Relaxed structures: Ge/Si0.28125Ge0.71875 on Si0.125Ge0.875(110)

Each layer is strained to the substrate's lattice, and an alloy is one quasirandom cell.

Bulk Si0.28125Ge0.71875, strained in its (110) plane (23 Ge and 9 Si atoms), relaxed in r2SCAN+rVV10:
32
Lattice="7.9521 0 0 0 11.246 0 0 0 7.8704" pbc="T T T"
Si 7.929 0.025 0.988
Ge 1.978 4.186 1.013
Si 5.972 4.208 0.989
Ge 4.003 5.583 0.988
Ge 7.923 5.62 1.014
Ge 1.95 9.872 0.988
Si 6.001 9.877 0.993
Ge 4 11.22 0.993
Si 0.013 1.403 2.924
Si 1.96 2.764 2.95
Ge 5.991 2.796 2.925
Ge 3.99 7.043 2.942
Ge 1.958 8.419 2.947
Ge 3.96 1.405 2.973
Si 7.94 7.045 2.951
Ge 5.996 8.472 2.952
Ge 7.925 0.03 4.916
Ge 1.969 4.185 4.889
Ge 5.98 4.209 4.915
Ge 3.975 5.607 4.915
Ge 7.951 5.643 4.888
Ge 2.004 9.871 4.914
Si 5.951 9.878 4.91
Si 4.003 11.229 4.909
Ge 3.99 1.38 6.865
Si 7.941 1.382 6.915
Ge 1.957 2.766 6.888
Ge 5.997 2.802 6.914
Ge 3.986 7.038 6.896
Ge 7.943 7.04 6.886
Ge 1.985 8.442 6.891
Ge 5.968 8.497 6.886

A superlattice of the two layers (110 Ge and 18 Si atoms), relaxed in r2SCAN:
128
Lattice="7.9521 0 0 0 11.246 0 0 0 31.7682" pbc="T T T"
Ge 3.977 0.005 1.012
Ge 7.951 0.024 0.978
Ge 1.987 4.208 0.994
Ge 5.966 4.206 1.009
Ge 3.979 5.622 1.006
Ge 7.949 5.628 1.002
Ge 1.985 9.847 1.02
Ge 5.967 9.843 1
Ge 0 1.406 3.001
Ge 3.975 1.409 3.012
Ge 1.987 2.822 3.01
Ge 5.965 2.819 3.019
Ge 0.001 7.022 3.011
Ge 3.975 7.025 3.01
Ge 1.985 8.44 3.016
Ge 5.967 8.438 3.003
Ge 0 0.005 5.008
Ge 3.975 0.005 5.013
Ge 1.988 4.218 5.016
Ge 5.964 4.218 5.02
Ge 0 5.628 5.018
Ge 3.976 5.631 5.017
Ge 1.988 9.838 5.018
Ge 5.964 9.838 5.01
Ge 3.976 1.404 7.017
Ge 7.951 1.404 7.016
Ge 1.988 2.816 7.018
Ge 5.964 2.817 7.021
Ge -0.001 7.029 7.019
Ge 3.976 7.03 7.02
Ge 1.987 8.44 7.02
Ge 5.964 8.442 7.019
Ge 0 0.008 9.027
Ge 3.975 0.006 9.021
Ge 1.987 4.216 9.023
Ge 5.964 4.215 9.025
Ge -0.001 5.629 9.023
Ge 3.976 5.627 9.022
Ge 1.987 9.841 9.021
Ge 5.964 9.84 9.026
Ge 0 1.406 11.035
Ge 3.975 1.405 11.024
Ge 1.988 2.82 11.031
Ge 5.963 2.816 11.029
Ge 0.001 7.029 11.026
Ge 3.974 7.026 11.024
Ge 1.988 8.442 11.022
Ge 5.963 8.438 11.031
Ge 3.979 0.01 13.029
Ge 7.949 0.004 13.041
Ge 1.987 4.216 13.039
Ge 5.964 4.215 13.031
Ge 3.979 5.635 13.033
Ge 7.948 5.628 13.028
Ge 1.989 9.839 13.025
Ge 5.963 9.837 13.037
Ge 3.985 1.41 15.033
Ge 1.979 2.803 15.038
Ge 3.984 7.034 15.04
Ge 7.944 7.021 15.034
Ge 1.98 8.433 15.021
Ge 7.942 1.384 15.066
Ge 5.972 2.835 15.051
Ge 5.973 8.467 15.068
Si 7.93 0.005 17.038
Ge 1.979 4.192 17.049
Si 5.971 4.215 17.009
Ge 4.001 5.585 17.011
Ge 7.925 5.618 17.042
Ge 1.952 9.863 16.996
Si 6 9.872 17.022
Ge 4 11.217 17.009
Ge 5.991 2.79 18.937
Si 0.013 1.398 18.954
Ge 3.96 1.398 18.993
Si 1.96 2.755 18.972
Ge 3.991 7.044 18.965
Si 7.939 7.048 18.973
Ge 1.96 8.418 18.964
Ge 5.995 8.473 18.981
Ge 7.924 0.029 20.944
Ge 1.969 4.18 20.907
Ge 5.982 4.203 20.93
Ge 3.976 5.601 20.933
Ge 7.951 5.64 20.905
Ge 2.005 9.871 20.933
Si 5.951 9.879 20.935
Si 4.005 11.227 20.932
Ge 3.99 1.379 22.887
Si 7.941 1.38 22.939
Ge 1.956 2.764 22.908
Ge 5.998 2.8 22.934
Ge 3.987 7.034 22.915
Ge 7.942 7.037 22.906
Ge 1.985 8.439 22.91
Ge 5.969 8.494 22.906
Si 7.929 0.021 24.876
Ge 1.979 4.184 24.904
Si 5.973 4.206 24.878
Ge 4.004 5.581 24.881
Ge 7.923 5.618 24.906
Ge 1.95 9.869 24.88
Si 6.002 9.875 24.88
Ge 4.001 11.217 24.885
Si 0.013 1.399 26.805
Si 1.959 2.757 26.836
Ge 5.993 2.793 26.811
Ge 3.991 7.043 26.836
Si 7.939 7.043 26.843
Ge 1.957 8.416 26.842
Ge 5.998 8.473 26.838
Ge 3.96 1.402 26.865
Ge 7.927 0.03 28.795
Ge 1.969 4.182 28.769
Ge 5.982 4.207 28.802
Ge 0.002 5.642 28.78
Ge 3.973 5.596 28.802
Ge 2.004 9.871 28.809
Si 5.952 9.88 28.793
Si 4.002 11.223 28.8
Ge 5.959 8.469 30.743
Ge 3.982 1.374 30.755
Si 7.95 1.398 30.775
Ge 1.963 2.775 30.773
Ge 5.991 2.782 30.787
Ge 3.978 7.03 30.779
Ge 7.949 7.046 30.777
Ge 1.992 8.448 30.793
